Relaxed structures from a DFT study of the (10-12) twin boundary in WC-type WC

They can include metastable forms and reference structures, such as a clean host or a free molecule. Learned potentials proposed many of the starting structures, and made any amorphous part.

One form of the boundary (WC), relaxed in r2SCAN:
{"group": "Pmc2_1", "cell": {"a": 2.913, "b": 5.787, "c": 25.137}, "sites": [["C", "2a", 0, 0.0328, 0.8383], ["C", "2a", 0, 0.0881, 0.2236], ["C", "2a", 0, 0.2067, 0.4359], ["C", "2a", 0, 0.3179, 0.1322], ["C", "2a", 0, 0.4459, 0.535], ["C", "2b", 0.5, 0.0684, 0.5841], ["C", "2b", 0.5, 0.1723, 0.9858], ["C", "2b", 0.5, 0.3085, 0.6835], ["C", "2b", 0.5, 0.3762, 0.2867], ["C", "2b", 0.5, 0.4151, 0.8889], ["W", "2a", 0, 0.0755, 0.5191], ["W", "2a", 0, 0.1638, 0.921], ["W", "2a", 0, 0.3166, 0.6186], ["W", "2a", 0, 0.4035, 0.8243], ["W", "2a", 0, 0.4451, 0.2181], ["W", "2b", 0.5, 0.0536, 0.7733], ["W", "2b", 0.5, 0.068, 0.1649], ["W", "2b", 0.5, 0.2135, 0.3696], ["W", "2b", 0.5, 0.3061, 0.0675], ["W", "2b", 0.5, 0.4529, 0.4695]]}

One form of the boundary (WC), relaxed in r2SCAN:
{"group": "Pmn2_1", "cell": {"a": 2.913, "b": 5.787, "c": 25.002}, "sites": [["C", "2a", 0, 0.1589, 0.0074], ["C", "2a", 0, 0.2211, 0.458], ["C", "2a", 0, 0.398, 0.9078], ["C", "2a", 0, 0.4631, 0.5567], ["C", "2a", 0, 0.6408, 0.8161], ["C", "2a", 0, 0.6721, 0.2026], ["C", "2a", 0, 0.7068, 0.6571], ["C", "2a", 0, 0.7811, 0.2562], ["C", "2a", 0, 0.9197, 0.1064], ["C", "2a", 0, 0.9795, 0.3585], ["W", "2a", 0, 0.001, 0.7932], ["W", "2a", 0, 0.0493, 0.1893], ["W", "2a", 0, 0.0871, 0.54], ["W", "2a", 0, 0.2912, 0.0898], ["W", "2a", 0, 0.3277, 0.638], ["W", "2a", 0, 0.5317, 0.9906], ["W", "2a", 0, 0.5623, 0.7378], ["W", "2a", 0, 0.6089, 0.3406], ["W", "2a", 0, 0.7724, 0.8926], ["W", "2a", 0, 0.8466, 0.4409]]}

One form of the boundary (WC), relaxed in r2SCAN:
{"group": "Pmn2_1", "cell": {"a": 2.913, "b": 5.787, "c": 25.002}, "sites": [["C", "2a", 0, 0.1408, 0.8415], ["C", "2a", 0, 0.1721, 0.228], ["C", "2a", 0, 0.2068, 0.6826], ["C", "2a", 0, 0.2811, 0.2817], ["C", "2a", 0, 0.4197, 0.1319], ["C", "2a", 0, 0.4795, 0.384], ["C", "2a", 0, 0.6589, 0.0329], ["C", "2a", 0, 0.7211, 0.4835], ["C", "2a", 0, 0.898, 0.9332], ["C", "2a", 0, 0.9631, 0.5821], ["W", "2a", 0, 0.0317, 0.0161], ["W", "2a", 0, 0.0623, 0.7632], ["W", "2a", 0, 0.1089, 0.3661], ["W", "2a", 0, 0.2724, 0.9181], ["W", "2a", 0, 0.3466, 0.4664], ["W", "2a", 0, 0.501, 0.8187], ["W", "2a", 0, 0.5493, 0.2148], ["W", "2a", 0, 0.5871, 0.5654], ["W", "2a", 0, 0.7912, 0.1152], ["W", "2a", 0, 0.8278, 0.6635]]}

The cleaved cell (20 C and 20 W atoms, net moment 0.9 μB), relaxed in r2SCAN:
40
Lattice="2.9127 0 0 0 5.7872 0 0 0 38.0016" pbc="T T F"
W 2.182 2.976 7.066
C 0.726 4.398 7.372
W 2.182 5.723 8.189
C 2.182 2.065 8.762
W 0.726 3.497 9.498
C 0.726 5.656 9.865
W 2.182 1.299 10.706
C 2.182 3.469 11.143
W 0.726 4.885 11.945
C 0.726 1.266 12.358
W 2.182 2.69 13.184
C 2.182 4.849 13.605
W 0.726 0.488 14.417
C 0.726 2.663 14.834
W 2.182 4.086 15.663
C 2.182 0.447 16.077
W 0.726 1.881 16.868
C 0.726 4.073 17.345
W 2.182 5.486 18.152
C 2.182 1.882 18.479
W 0.726 3.239 19.363
C 2.182 1.26 19.824
W 0.726 5.785 20.749
C 0.726 3.7 21.32
W 2.182 2.257 21.932
C 2.182 0.109 22.379
W 0.726 4.46 23.236
C 0.726 2.294 23.609
W 2.182 0.874 24.442
C 2.182 4.5 24.868
W 0.726 3.069 25.688
C 0.726 0.905 26.089
W 2.182 5.261 26.936
C 2.182 3.118 27.332
W 0.726 1.682 28.131
C 0.726 5.306 28.583
W 2.182 3.845 29.465
C 2.182 1.681 29.713
W 0.726 0.363 30.569
C 0.726 4.283 30.935

The cleaved cell (20 C and 20 W atoms, net moment 0.8 μB), relaxed in r2SCAN:
40
Lattice="2.9127 0 0 0 5.7872 0 0 0 38.0016" pbc="T T F"
C 0.726 4.714 6.924
W 2.182 0.044 7.63
C 2.182 2.088 8.088
W 0.726 3.511 8.713
C 0.726 5.682 9.324
W 2.182 1.328 10.081
C 2.182 3.472 10.454
W 0.726 4.885 11.286
C 0.726 1.283 11.735
W 2.182 2.705 12.532
C 2.182 4.867 12.964
W 0.726 0.5 13.767
C 0.726 2.679 14.192
W 2.182 4.1 15.014
C 2.182 0.463 15.438
W 0.726 1.896 16.221
C 0.726 4.092 16.704
W 2.182 5.504 17.505
C 2.182 1.901 17.838
W 0.726 3.255 18.717
C 2.182 1.27 19.18
W 0.726 0.01 20.108
C 0.726 3.712 20.676
W 2.182 2.269 21.292
C 2.182 0.122 21.738
W 0.726 4.473 22.592
C 0.726 2.307 22.971
W 2.182 0.89 23.8
C 2.182 4.51 24.226
W 0.726 3.079 25.043
C 0.726 0.92 25.457
W 2.182 5.285 26.279
C 2.182 3.113 26.692
W 0.726 1.685 27.521
C 0.726 5.322 27.941
W 2.182 3.887 28.743
C 2.182 1.702 29.18
W 0.726 0.287 30.005
C 0.726 3.906 30.382
W 2.182 2.476 31.077
